Relaxed point defects in InSiO3 (P-31m)

Each is one defect in a periodic cell, named by the atoms that it adds and removes. Nearby atoms may have rearranged, and its site needn't be the most stable one. Unless it was free, the lattice is the bulk crystal's, which may come from another functional.

In in place of one O atom (In17O47Si16, charge +2, atomic moments summing to 0.6 μB), loosely relaxed in r2SCAN:
80
Lattice="-4.7497 -8.2267 0 -9.4993 0 0 0 0 -13.6536" pbc="T T T"
O -7.656 -8.217 -12.713
O -10.404 -6.626 -12.712
O -5.624 -6.635 -12.699
O -12.722 -5.707 -12.688
O -7.995 -5.682 -12.702
O -10.03 -4.096 -12.699
O -5.276 -4.103 -12.697
O -7.939 -2.544 -12.699
O -3.216 -2.543 -12.685
O -5.624 -1.558 -12.718
O -10.339 -1.541 -12.681
In -14.148 -8.168 -11.643
In -9.432 -8.172 -11.648
In -7.059 -4.183 -11.603
In -11.818 -4.1 -11.595
In -7.164 -1.309 -9.937
In -9.341 -8.163 -8.891
In -4.993 -8.09 -8.891
In -7.194 -4.284 -8.88
In -2.416 -4.108 -8.89
O -6.309 -2.59 -7.853
O -8.645 -1.5 -7.877
O -6.54 -0.022 -7.884
O -3.879 -6.677 -7.814
O -8.611 -6.599 -7.8
O -11.009 -5.668 -7.826
O -6.234 -5.738 -7.798
O -8.977 -4.09 -7.828
O -4.219 -4.127 -7.827
O -1.532 -2.54 -7.819
O -3.911 -1.576 -7.816
O -1.946 0.001 -7.776
Si -11.9 -6.851 -6.866
Si -4.799 -2.765 -6.857
Si -9.559 -2.72 -6.867
Si -7.178 -6.855 -6.755
Si -9.548 -5.458 -6.825
Si -4.771 -5.5 -6.822
Si -7.168 -1.371 -6.836
Si -2.446 -1.384 -6.806
O -12.452 -8.223 -5.891
O -10.433 -6.673 -5.876
O -3.306 -5.683 -5.855
O -10.116 -4.097 -5.866
O -5.373 -4.124 -5.876
O -3.335 -2.564 -5.855
O -8.093 -2.521 -5.886
O -5.709 -1.589 -5.877
O -0.946 -1.541 -5.871
O -5.683 -6.687 -5.828
O -8.065 -5.645 -5.835
O -3.033 -0.002 -5.811
In -7.168 -4.067 -4.818
In -2.415 -4.116 -4.813
In -9.498 -0.018 -4.792
In -4.854 -0.019 -4.781
In -7.104 -4.174 -2.133
In -2.346 -3.997 -2.128
In -9.469 -0.004 -2.095
In -4.743 -0.006 -2.033
O -10.9 -5.606 -1.082
O -6.125 -2.587 -1.089
O -6.5 -8.213 -1.003
O -13.305 -6.676 -0.986
O -8.574 -6.657 -1.01
O -6.183 -5.664 -1.013
O -8.852 -4.08 -0.985
O -4.091 -4.126 -0.976
O -10.912 -2.522 -1
O -3.798 -1.56 -1
O -8.536 -1.533 -0.969
O -11.381 -8.215 -0.732
Si -11.794 -6.655 -0.134
Si -7.023 -1.555 -0.129
Si -7.084 -6.854 -0.036
Si -4.729 -5.478 -0.025
Si -9.43 -5.444 -0.031
Si -4.654 -2.755 -0.016
Si -9.465 -2.723 -0.006
Si -2.314 -1.352 -0.01

In in place of one O atom (In17O47Si16, charge +4, atomic moments summing to 0.7 μB), loosely relaxed in r2SCAN:
80
Lattice="-4.7497 -8.2267 0 -9.4993 0 0 0 0 -13.6536" pbc="T T T"
O -5.573 -6.655 -12.742
O -10.358 -6.616 -12.707
O -12.681 -5.753 -12.703
O -7.929 -5.67 -12.687
O -9.984 -4.089 -12.709
O -5.233 -4.126 -12.707
O -3.172 -2.56 -12.705
O -7.928 -2.457 -12.695
O -10.316 -1.558 -12.741
O -5.606 -1.599 -12.707
O -7.532 -8.224 -12.595
In -9.443 -8.213 -11.701
In -7.037 -4.091 -11.66
In -11.788 -4.14 -11.611
In -5.495 -8.223 -11.43
In -7.162 -1.347 -9.676
In -9.338 -8.134 -8.908
In -7.249 -4.306 -8.898
In -2.443 -4.091 -8.93
In -4.997 -8.047 -8.814
O -8.649 -1.474 -7.951
O -8.637 -6.551 -7.858
O -3.881 -6.626 -7.864
O -6.245 -5.745 -7.878
O -9.017 -4.058 -7.863
O -4.253 -4.094 -7.864
O -6.356 -2.532 -7.929
O -1.562 -2.515 -7.854
O -6.572 -0.015 -7.927
O -6.766 -8.207 -7.848
O -11.037 -5.643 -7.843
O -3.947 -1.559 -7.838
Si -11.928 -6.801 -6.876
Si -4.802 -5.458 -6.859
Si -9.585 -5.432 -6.854
Si -9.61 -2.714 -6.885
Si -4.812 -2.744 -6.879
Si -7.213 -6.832 -6.792
Si -2.478 -1.366 -6.837
Si -7.194 -1.339 -6.799
O -12.497 -8.186 -5.929
O -7.814 -8.203 -5.856
O -10.458 -6.666 -5.908
O -5.71 -6.669 -5.897
O -8.091 -5.618 -5.888
O -3.348 -5.648 -5.884
O -10.145 -4.075 -5.888
O -5.442 -4.093 -5.94
O -8.13 -2.499 -5.929
O -3.359 -2.541 -5.877
O -5.737 -1.571 -5.902
O -0.96 -1.491 -5.931
In -9.614 -8.221 -4.796
In -4.798 -8.201 -4.806
In -7.215 -4.051 -4.826
In -2.445 -4.096 -4.826
In -7.055 -4.171 -2.172
In -11.806 -4.041 -2.16
In -9.448 -8.219 -2.059
In -9.451 0.001 -2.093
O -10.831 -5.617 -1.1
O -6.08 -2.6 -1.102
O -6.502 -8.223 -1.001
O -13.25 -6.67 -1.028
O -8.535 -6.683 -0.967
O -6.135 -5.669 -1.045
O -8.774 -4.091 -0.974
O -4.039 -4.128 -0.983
O -10.878 -2.542 -1.046
O -8.496 -1.555 -1.027
O -3.786 -1.528 -0.974
O -11.353 -8.22 -0.689
Si -11.747 -6.644 -0.164
Si -6.991 -1.567 -0.173
Si -7.034 -6.826 -0.073
Si -2.288 -1.398 -0.068
Si -4.667 -5.492 -0.05
Si -9.379 -5.438 -0.017
Si -4.616 -2.776 -0.022
Si -9.424 -2.73 -0.049

In in place of one O atom (In17O47Si16, charge -2, atomic moments summing to 0.5 μB), loosely relaxed in r2SCAN:
80
Lattice="-4.7497 -8.2267 0 -9.4993 0 0 0 0 -13.6536" pbc="T T T"
O -7.921 -8.079 -12.763
O -10.591 -6.514 -12.78
O -3.408 -5.483 -12.774
O -10.236 -3.973 -12.751
O -5.491 -3.955 -12.758
O -8.145 -2.467 -12.821
O -5.825 -1.413 -12.83
O -5.771 -6.538 -12.743
O -8.172 -5.499 -12.739
O -3.416 -2.428 -12.713
O -1.008 -1.399 -12.732
In -13.79 -8.075 -11.976
In -2.498 -3.959 -11.591
In -7.243 -3.944 -11.56
In -9.842 -8.067 -11.488
In -7.32 -1.104 -9.746
In -5.217 -7.391 -9.327
In -3.327 -0.145 -9.305
In -6.991 -4.393 -8.9
In -11.768 -4.233 -8.866
O -10.873 -5.822 -7.83
O -8.785 -4.299 -7.789
O -6.113 -2.759 -7.772
O -8.478 -1.723 -7.755
O -6.497 -0.195 -7.807
O -13.29 -6.801 -7.717
O -8.413 -6.849 -7.72
O -4.039 -4.254 -7.739
O -10.855 -2.721 -7.742
O -3.679 -1.672 -7.749
O -6.096 -5.81 -7.633
O -1.602 -0.12 -7.586
Si -11.773 -7.048 -6.874
Si -9.385 -5.677 -6.847
Si -9.354 -2.898 -6.83
Si -4.62 -2.852 -6.823
Si -7.031 -1.526 -6.797
Si -4.598 -5.617 -6.702
Si -2.233 -1.531 -6.734
Si -7.012 -7.01 -6.645
O -10.301 -6.834 -5.887
O -12.624 -5.829 -5.78
O -9.944 -4.294 -5.847
O -5.166 -4.232 -5.763
O -7.908 -2.713 -5.792
O -3.168 -2.686 -5.789
O -5.542 -1.714 -5.827
O -7.558 -0.155 -5.767
O -5.541 -6.749 -5.663
O -7.945 -5.84 -5.735
O -10.278 -1.778 -5.748
O -2.812 -0.165 -5.672
In -6.995 -4.258 -4.775
In -11.722 -4.243 -4.786
In -9.374 -0.173 -4.785
In -4.7 -0.133 -4.774
In -9.63 -8.101 -2.071
In -4.928 -8.09 -2.117
In -7.296 -4.047 -2.124
In -2.523 -3.921 -2.129
O -6.347 -2.431 -1.155
O -8.743 -6.506 -1.053
O -3.998 -6.513 -1.066
O -11.109 -5.519 -1.106
O -9.099 -3.968 -1.073
O -4.322 -3.979 -1.055
O -8.743 -1.431 -1.077
O -11.513 -8.082 -0.98
O -6.704 -8.082 -1.04
O -6.375 -5.548 -1.04
O -1.628 -2.396 -1.035
O -3.972 -1.449 -1.042
Si -7.247 -1.339 -0.173
Si -12.011 -6.619 -0.138
Si -9.633 -5.338 -0.065
Si -4.931 -5.343 -0.056
Si -9.669 -2.596 -0.065
Si -4.877 -2.605 -0.072
Si -7.268 -6.729 -0.001
Si -2.513 -1.199 0.001

Si in place of one In atom (In15O48Si17, charge +1), loosely relaxed in r2SCAN:
80
Lattice="-4.7497 -8.2267 0 -9.4993 0 0 0 0 -13.6536" pbc="T T T"
Si -7.155 -6.888 -13.641
Si -11.882 -6.816 -13.641
Si -9.498 -5.487 -13.622
Si -4.707 -5.474 -13.641
Si -9.458 -2.757 -13.64
Si -4.748 -2.746 -13.622
Si -7.133 -1.415 -13.64
Si -2.405 -1.345 -13.641
O -12.76 -5.654 -12.669
O -8.011 -2.579 -12.669
O -2.974 -0.003 -12.669
O -5.531 -6.874 -12.588
O -10.433 -6.67 -12.636
O -8.006 -5.706 -12.635
O -10.055 -4.087 -12.636
O -5.306 -4.147 -12.635
O -3.257 -2.526 -12.636
O -5.683 -1.563 -12.636
O -10.28 -1.36 -12.587
O -7.931 -0.004 -12.588
Si -9.497 -0.004 -11.941
In -11.87 -4.109 -11.558
In -7.12 -4.122 -11.552
In -4.755 -0.003 -11.556
In -0.001 -0.002 -9.075
In -7.131 -4.105 -8.867
In -2.382 -4.127 -8.863
In -4.737 -0.002 -8.864
O -3.861 -6.688 -7.857
O -8.61 -1.544 -7.858
O -1.781 -0.002 -7.858
O -8.595 -6.661 -7.821
O -10.971 -5.683 -7.821
O -6.227 -5.672 -7.827
O -8.935 -4.115 -7.822
O -4.185 -4.116 -7.821
O -1.477 -2.559 -7.828
O -6.221 -2.548 -7.822
O -3.845 -1.569 -7.821
O -6.547 -0.002 -7.829
Si -11.882 -6.864 -6.859
Si -7.117 -6.861 -6.859
Si -4.753 -5.496 -6.858
Si -9.502 -2.736 -6.859
Si -7.132 -1.367 -6.859
Si -2.367 -1.37 -6.859
Si -9.5 -5.486 -6.832
Si -4.751 -2.744 -6.832
O -10.403 -6.671 -5.858
O -5.651 -6.669 -5.87
O -8.022 -5.676 -5.857
O -3.279 -5.68 -5.879
O -10.075 -4.112 -5.857
O -5.325 -4.119 -5.857
O -8.028 -2.552 -5.88
O -3.273 -2.555 -5.857
O -5.653 -1.559 -5.857
O -0.901 -1.562 -5.871
O -7.699 -0.003 -5.871
O -2.945 -0.002 -5.879
In -7.127 -4.113 -4.797
In -2.377 -4.118 -4.797
In -4.748 -0.002 -4.797
In -0.001 -0.003 -4.827
In -7.103 -4.153 -2.054
In -11.852 -4.078 -2.054
In -9.498 -0.004 -2.081
In -4.791 -0.003 -2.054
O -13.346 -6.667 -0.971
O -8.612 -6.675 -0.959
O -10.97 -5.66 -0.959
O -8.912 -4.125 -0.957
O -4.163 -4.107 -0.96
O -6.221 -2.572 -0.957
O -8.596 -1.565 -0.97
O -3.862 -1.556 -0.958
O -1.802 -0.003 -0.971
O -6.207 -5.703 -0.861
O -10.957 -2.529 -0.863
O -6.581 -0.002 -0.862

Si in place of one In atom (In15O48Si17, charge -1), loosely relaxed in r2SCAN:
80
Lattice="-4.7497 -8.2267 0 -9.4993 0 0 0 0 -13.6536" pbc="T T T"
Si -9.668 -5.492 -13.64
Si -4.92 -2.74 -13.64
O -8.13 -0.004 -12.76
O -5.725 -6.847 -12.742
O -10.602 -6.685 -12.656
O -8.17 -5.684 -12.662
O -3.443 -5.654 -12.706
O -10.239 -4.09 -12.681
O -5.487 -4.144 -12.677
O -8.193 -2.578 -12.708
O -3.421 -2.548 -12.665
O -5.85 -1.546 -12.655
O -0.978 -1.39 -12.747
O -3.155 -0.004 -12.73
Si -0.247 -0.008 -11.913
In -7.287 -4.095 -11.564
In -2.537 -4.135 -11.56
In -4.957 0 -11.507
In -12.923 -8.222 -9.459
In -4.548 -0.001 -8.863
In -11.749 -4.125 -8.843
In -7 -4.107 -8.84
O -13.172 -6.697 -7.764
O -8.489 -6.64 -7.793
O -10.833 -5.661 -7.765
O -6.095 -5.658 -7.799
O -8.796 -4.099 -7.786
O -4.045 -4.132 -7.786
O -10.843 -2.572 -7.802
O -6.084 -2.57 -7.767
O -3.739 -1.591 -7.795
O -8.422 -1.532 -7.764
O -1.721 -0.002 -7.798
O -6.332 -0.002 -7.68
Si -6.981 -6.897 -6.867
Si -2.23 -1.336 -6.87
Si -11.743 -6.846 -6.767
Si -9.361 -5.466 -6.794
Si -4.611 -5.531 -6.844
Si -4.612 -2.765 -6.796
Si -9.36 -2.7 -6.845
Si -6.993 -1.385 -6.769
O -5.534 -6.658 -5.84
O -10.271 -6.623 -5.785
O -12.652 -5.679 -5.792
O -7.887 -5.684 -5.843
O -9.926 -4.094 -5.819
O -5.178 -4.139 -5.819
O -7.903 -2.551 -5.793
O -3.137 -2.549 -5.847
O -10.282 -1.571 -5.842
O -5.521 -1.611 -5.785
O -2.838 -0.004 -5.79
O -7.527 -0.003 -5.749
In -11.74 -4.089 -4.787
In -6.993 -4.139 -4.789
In -9.391 -0.003 -4.831
In -4.645 -0.006 -4.777
In -9.671 -8.226 -2.071
In -7.272 -4.122 -2.078
In -2.528 -4.114 -2.086
In -0.16 -0.001 -2.099
O -4.002 -6.63 -1.051
O -8.749 -1.604 -1.053
O -1.998 -0.002 -1.058
O -8.782 -6.658 -0.982
O -11.138 -5.673 -0.969
O -9.089 -4.132 -0.996
O -4.342 -4.101 -0.994
O -6.388 -2.558 -0.971
O -4.034 -1.572 -0.982
O -6.395 -5.678 -0.942
O -1.647 -2.556 -0.945
O -6.723 -0.002 -0.93
Si -7.313 -6.881 -0.027
Si -12.069 -6.842 -0.014
Si -4.897 -5.485 -0.037
Si -9.646 -2.748 -0.04
Si -7.318 -1.39 -0.013
Si -2.564 -1.351 -0.03

Si in place of one O atom (In16O47Si17, charge +2), loosely relaxed in r2SCAN:
80
Lattice="-4.7497 -8.2267 0 -9.4993 0 0 0 0 -13.6536" pbc="T T T"
O -5.482 -6.884 -12.661
O -10.355 -6.641 -12.693
O -12.67 -5.697 -12.709
O -7.91 -5.663 -12.693
O -5.229 -4.173 -12.682
O -9.982 -4.07 -12.684
O -7.937 -2.529 -12.732
O -3.174 -2.548 -12.676
O -5.623 -1.625 -12.713
O -10.239 -1.373 -12.674
O -2.948 -0.002 -12.716
Si -9.258 -0.026 -12.147
In -11.785 -4.123 -11.569
In -7.032 -4.054 -11.587
In -4.765 -0.038 -11.608
In -6.925 -6.993 -9.998
In -9.276 -0.099 -9.088
In -11.854 -4.143 -8.889
In -7.135 -3.994 -8.877
In -4.84 -0.106 -8.888
O -6.249 -5.674 -7.873
O -13.351 -6.7 -7.833
O -8.601 -6.743 -7.844
O -10.967 -5.709 -7.832
O -8.923 -4.155 -7.844
O -4.163 -4.132 -7.846
O -10.953 -2.58 -7.835
O -6.174 -2.52 -7.825
O -8.558 -1.619 -7.839
O -3.817 -1.578 -7.832
O -6.59 -0.021 -7.823
O -1.747 -0.007 -7.845
Si -9.498 -5.525 -6.863
Si -4.738 -5.504 -6.883
Si -9.486 -2.775 -6.855
Si -2.339 -1.39 -6.87
Si -11.886 -6.874 -6.845
Si -7.115 -6.89 -6.839
Si -4.715 -2.759 -6.841
Si -7.114 -1.391 -6.814
O -10.397 -6.698 -5.872
O -5.655 -6.653 -5.884
O -12.773 -5.694 -5.87
O -8.028 -5.717 -5.887
O -10.05 -4.146 -5.878
O -5.314 -4.131 -5.895
O -8.002 -2.596 -5.87
O -3.252 -2.572 -5.874
O -10.375 -1.587 -5.878
O -5.627 -1.573 -5.852
O -7.694 -0.026 -5.85
O -2.91 -0.031 -5.862
In -7.104 -4.169 -4.836
In -11.85 -4.135 -4.844
In -4.726 -0.013 -4.818
In -0.014 -0.001 -4.845
In -14.212 -8.221 -2.135
In -7.048 -4.24 -2.132
In -11.788 -4.026 -2.123
In -4.687 -0.002 -2.067
O -10.859 -5.621 -1.051
O -6.115 -2.634 -1.074
O -13.25 -6.692 -1.005
O -8.533 -6.65 -1.002
O -8.822 -4.095 -0.996
O -4.059 -4.144 -0.982
O -3.792 -1.582 -0.999
O -8.509 -1.549 -1.031
O -1.761 -0.006 -1.016
O -6.119 -5.726 -0.929
O -10.887 -2.52 -0.934
O -6.548 -0.008 -0.762
Si -11.751 -6.702 -0.114
Si -7.009 -1.545 -0.148
Si -7.079 -6.889 -0.025
Si -4.643 -5.508 -0.023
Si -9.387 -5.447 -0.011
Si -4.639 -2.791 -0.017
Si -9.409 -2.733 -0.038
Si -2.335 -1.347 -0.02

Si in place of one O atom (In16O47Si17, charge +4), loosely relaxed in r2SCAN:
80
Lattice="-4.7497 -8.2267 0 -9.4993 0 0 0 0 -13.6536" pbc="T T T"
Si -9.546 -2.753 -13.632
O -10.398 -6.602 -12.778
O -12.71 -5.744 -12.736
O -8.022 -5.693 -12.692
O -10.118 -4.113 -12.731
O -5.193 -4.124 -12.742
O -3.286 -2.561 -12.707
O -0.918 -1.577 -12.663
O -7.643 -8.22 -12.606
O -5.676 -6.605 -12.634
O -8.025 -2.594 -12.528
O -6.446 -0.964 -12.19
In -9.43 -7.886 -11.478
In -11.875 -4.152 -11.543
In -6.755 -4.638 -11.446
In -0.904 -0.012 -11.298
Si -7.537 -1.734 -11.145
In -9.472 -8.199 -8.787
In -4.768 -8.203 -8.753
In -11.868 -4.107 -8.848
In -7.092 -4.131 -8.783
O -8.924 -4.099 -7.854
O -6.208 -2.527 -7.853
O -11.305 -8.214 -7.845
O -6.586 -8.216 -7.782
O -13.323 -6.637 -7.841
O -8.569 -6.635 -7.796
O -10.949 -5.671 -7.833
O -6.197 -5.703 -7.802
O -4.182 -4.107 -7.832
O -1.471 -2.531 -7.83
O -8.588 -1.557 -7.844
O -3.839 -1.558 -7.826
Si -11.855 -6.841 -6.852
Si -9.497 -2.73 -6.86
Si -4.742 -2.736 -6.854
Si -7.117 -1.357 -6.859
Si -7.118 -6.848 -6.787
Si -9.484 -5.469 -6.842
Si -4.735 -5.476 -6.831
Si -2.378 -1.364 -6.823
O -12.432 -8.215 -5.88
O -10.394 -6.647 -5.864
O -12.765 -5.673 -5.872
O -10.043 -4.101 -5.885
O -5.31 -4.103 -5.866
O -8.021 -2.532 -5.886
O -3.284 -2.536 -5.866
O -10.397 -1.564 -5.862
O -5.655 -1.564 -5.877
O -7.697 -8.22 -5.818
O -5.631 -6.66 -5.837
O -8.013 -5.651 -5.838
In -11.856 -4.1 -4.89
In -7.107 -4.068 -4.843
In -9.477 -0.014 -4.84
In -4.778 0.001 -4.845
In -11.744 -4.015 -2.267
In -9.466 -8.186 -2.138
In -7.088 -4.165 -2.147
In -0.033 -0.039 -2.145
O -10.885 -5.603 -1.151
O -4.058 -4.208 -1.109
O -6.536 -8.217 -0.957
O -13.328 -6.764 -0.976
O -8.568 -6.643 -1.012
O -6.172 -5.677 -1
O -10.947 -2.518 -1.01
O -3.857 -1.526 -0.965
O -8.821 -4.041 -0.941
O -11.319 -8.205 -0.803
O -6.101 -2.54 -0.775
O -8.578 -1.5 -0.826
Si -11.776 -6.648 -0.208
Si -4.526 -2.92 -0.17
Si -7.115 -6.833 -0.068
Si -7.084 -1.418 -0.105
Si -4.692 -5.552 -0.049
Si -9.446 -5.421 -0.046
Si -2.364 -1.368 -0.024

Si in place of one O atom (In16O47Si17, charge -2), loosely relaxed in r2SCAN:
80
Lattice="-4.7497 -8.2267 0 -9.4993 0 0 0 0 -13.6536" pbc="T T T"
Si -11.814 -6.814 -13.571
Si -7.068 -1.418 -13.581
O -10.24 -6.563 -12.759
O -7.963 -5.612 -12.834
O -3.21 -5.471 -12.813
O -10.064 -4.101 -12.813
O -5.32 -4.132 -12.807
O -7.963 -2.762 -12.832
O -3.216 -2.619 -12.836
O -5.496 -1.669 -12.763
O -2.989 -0.005 -12.764
O -5.688 -6.622 -12.725
O -0.941 -1.618 -12.735
Si -7.484 -0.006 -11.674
In -7.052 -4.165 -11.633
In -11.79 -4.053 -11.636
In -4.909 -0.005 -11.584
In -0.366 -0.014 -11.484
In -9.412 -8.22 -8.894
In -4.921 -8.225 -8.867
In -7.129 -4.141 -8.889
In -2.37 -4.082 -8.89
O -11.258 -8.224 -7.764
O -3.885 -6.7 -7.775
O -10.998 -5.65 -7.789
O -8.939 -4.1 -7.798
O -4.183 -4.12 -7.801
O -6.25 -2.573 -7.792
O -8.635 -1.523 -7.773
O -8.626 -6.657 -7.713
O -6.257 -5.683 -7.749
O -1.509 -2.538 -7.744
O -3.876 -1.561 -7.715
O -6.626 -8.223 -7.644
Si -11.889 -6.861 -6.832
Si -9.522 -5.468 -6.793
Si -4.768 -5.502 -6.811
Si -4.772 -2.754 -6.798
Si -9.519 -2.719 -6.806
Si -7.139 -1.362 -6.832
Si -7.169 -6.854 -6.721
Si -2.419 -1.367 -6.72
O -12.445 -8.225 -5.82
O -5.676 -6.653 -5.774
O -10.441 -6.629 -5.807
O -3.297 -5.678 -5.839
O -8.052 -5.646 -5.779
O -10.086 -4.099 -5.836
O -5.334 -4.124 -5.842
O -3.304 -2.576 -5.78
O -8.046 -2.545 -5.838
O -5.691 -1.594 -5.809
O -0.925 -1.568 -5.77
O -7.756 -8.224 -5.704
In -11.876 -4.146 -4.753
In -7.123 -4.076 -4.757
In -14.243 -8.222 -4.75
In -4.859 0.001 -4.734
In -11.821 -4.127 -2.075
In -7.067 -4.114 -2.073
In -14.196 -8.222 -2.039
In -4.829 -0.002 -2.043
O -8.948 -4.1 -1.158
O -8.549 -6.653 -1.117
O -10.934 -5.717 -1.087
O -6.163 -5.722 -1.107
O -4.196 -4.136 -1.148
O -10.918 -2.515 -1.116
O -6.183 -2.517 -1.093
O -3.8 -1.581 -1.12
O -1.771 -0.003 -1.03
O -13.31 -6.713 -0.936
O -8.564 -1.518 -0.949
O -6.551 -0.001 -0.886
Si -7.114 -6.856 -0.086
Si -9.446 -5.456 -0.135
Si -4.721 -5.496 -0.065
Si -4.698 -2.778 -0.135
Si -9.473 -2.738 -0.081
Si -2.366 -1.378 -0.092

Si in place of one O atom (In16O47Si17, charge +3, atomic moments summing to 0.4 μB), loosely relaxed in r2SCAN:
80
Lattice="-4.7497 -8.2267 0 -9.4993 0 0 0 0 -13.6536" pbc="T T T"
Si -9.564 -2.769 -13.63
O -10.397 -6.634 -12.768
O -5.228 -4.202 -12.761
O -5.661 -6.699 -12.719
O -12.725 -5.794 -12.741
O -7.998 -5.704 -12.737
O -10.133 -4.14 -12.731
O -3.337 -2.595 -12.706
O -0.972 -1.603 -12.673
O -2.952 -0.025 -12.669
O -8.076 -2.585 -12.586
O -6.379 -1.105 -12.186
In -11.899 -4.182 -11.563
In -9.456 -8 -11.503
In -6.644 -4.935 -11.336
In -0.762 -0.046 -11.308
Si -7.572 -1.806 -11.112
In -9.459 -8.155 -8.81
In -4.749 -8.16 -8.769
In -2.36 -4.059 -8.849
In -7.084 -4.03 -8.84
O -11.284 -8.17 -7.824
O -6.556 -8.161 -7.766
O -8.562 -6.6 -7.788
O -3.819 -6.592 -7.837
O -10.937 -5.625 -7.831
O -6.205 -5.611 -7.768
O -8.898 -4.053 -7.843
O -4.164 -4.053 -7.815
O -6.191 -2.485 -7.811
O -1.453 -2.484 -7.831
O -8.57 -1.507 -7.819
O -3.824 -1.502 -7.809
Si -9.478 -2.685 -6.853
Si -11.846 -6.796 -6.848
Si -7.101 -6.791 -6.79
Si -9.467 -5.425 -6.841
Si -4.734 -5.424 -6.827
Si -4.724 -2.683 -6.832
Si -7.099 -1.311 -6.834
Si -2.359 -1.309 -6.819
O -12.419 -8.166 -5.863
O -10.385 -6.596 -5.855
O -3.255 -5.629 -5.874
O -10.034 -4.055 -5.884
O -8.007 -2.488 -5.861
O -3.26 -2.485 -5.855
O -0.883 -1.524 -5.857
O -7.677 -8.169 -5.807
O -5.619 -6.607 -5.822
O -8.011 -5.613 -5.823
O -5.277 -4.05 -5.834
O -5.636 -1.51 -5.848
In -2.346 -4.061 -4.89
In -14.221 -8.194 -4.835
In -9.505 -8.165 -4.828
In -7.089 -4.036 -4.838
In -11.753 -4.058 -2.249
In -7.115 -4.184 -2.133
In -0.046 -0.066 -2.145
In -4.76 -0.001 -2.117
O -6.181 -5.733 -1.056
O -10.897 -5.647 -1.146
O -4.077 -4.243 -1.121
O -13.316 -6.784 -1.011
O -8.592 -6.663 -1.043
O -8.86 -4.068 -0.959
O -1.483 -2.556 -1.005
O -3.896 -1.583 -0.982
O -1.828 -0.039 -1.005
O -8.603 -1.528 -0.87
O -6.137 -2.591 -0.79
O -6.591 -0.032 -0.753
Si -11.779 -6.692 -0.198
Si -4.573 -2.972 -0.166
Si -7.139 -6.878 -0.102
Si -4.706 -5.597 -0.088
Si -7.126 -1.491 -0.063
Si -9.445 -5.448 -0.036
Si -2.408 -1.397 -0.033

Si in place of one O atom (In16O47Si17, charge +1, atomic moments summing to 0.5 μB), loosely relaxed in r2SCAN:
80
Lattice="-4.7497 -8.2267 0 -9.4993 0 0 0 0 -13.6536" pbc="T T T"
O -5.427 -6.922 -12.694
O -10.343 -6.69 -12.702
O -12.657 -5.716 -12.719
O -7.891 -5.689 -12.705
O -5.22 -4.188 -12.68
O -9.974 -4.106 -12.689
O -7.93 -2.561 -12.748
O -3.161 -2.568 -12.679
O -5.609 -1.614 -12.723
O -10.2 -1.408 -12.721
O -2.909 -0.03 -12.717
Si -9.154 -0.079 -12.178
In -11.78 -4.151 -11.578
In -7.028 -4.074 -11.588
In -4.73 -0.043 -11.592
In -6.9 -6.947 -10.037
In -9.297 -0.021 -9.146
In -11.872 -4.128 -8.885
In -7.145 -3.995 -8.879
In -4.837 -0.076 -8.885
O -11.337 -8.218 -7.805
O -6.528 -8.218 -7.813
O -8.627 -6.723 -7.799
O -3.857 -6.672 -7.813
O -10.98 -5.68 -7.812
O -6.271 -5.644 -7.829
O -8.932 -4.13 -7.833
O -4.179 -4.111 -7.834
O -10.976 -2.565 -7.829
O -6.199 -2.511 -7.814
O -8.585 -1.572 -7.843
O -3.839 -1.558 -7.818
Si -4.754 -5.487 -6.866
Si -9.5 -2.744 -6.863
Si -2.358 -1.365 -6.861
Si -7.133 -6.876 -6.823
Si -11.899 -6.849 -6.83
Si -9.51 -5.501 -6.843
Si -4.736 -2.737 -6.833
Si -7.135 -1.364 -6.823
O -5.668 -6.636 -5.861
O -8.044 -5.693 -5.859
O -3.288 -5.667 -5.851
O -10.062 -4.117 -5.87
O -5.322 -4.109 -5.877
O -8.02 -2.567 -5.871
O -3.267 -2.554 -5.864
O -10.393 -1.574 -5.871
O -10.419 -6.665 -5.844
O -5.648 -1.555 -5.846
O -7.706 -0.004 -5.84
O -2.924 -0.014 -5.832
In -9.493 -8.221 -4.811
In -4.779 -8.218 -4.842
In -11.858 -4.109 -4.819
In -7.118 -4.138 -4.829
In -7.035 -4.232 -2.119
In -11.788 -4.085 -2.123
In -9.44 -0.016 -2.134
In -4.667 -0.028 -2.079
O -6.113 -2.637 -1.058
O -8.497 -1.602 -1.077
O -13.235 -6.681 -1.05
O -8.516 -6.684 -1.003
O -10.857 -5.663 -1.039
O -4.06 -4.153 -0.984
O -8.823 -4.136 -1.005
O -10.884 -2.563 -0.951
O -3.773 -1.602 -1.002
O -1.748 -0.032 -1.035
O -6.109 -5.741 -0.937
O -6.519 -0.031 -0.877
Si -11.76 -6.78 -0.108
Si -9.4 -2.766 -0.054
Si -7.018 -1.514 -0.139
Si -7.053 -6.916 -0.031
Si -9.385 -5.491 -0.015
Si -4.631 -5.528 -0.026
Si -4.641 -2.796 -0.017
Si -2.308 -1.375 -0.028
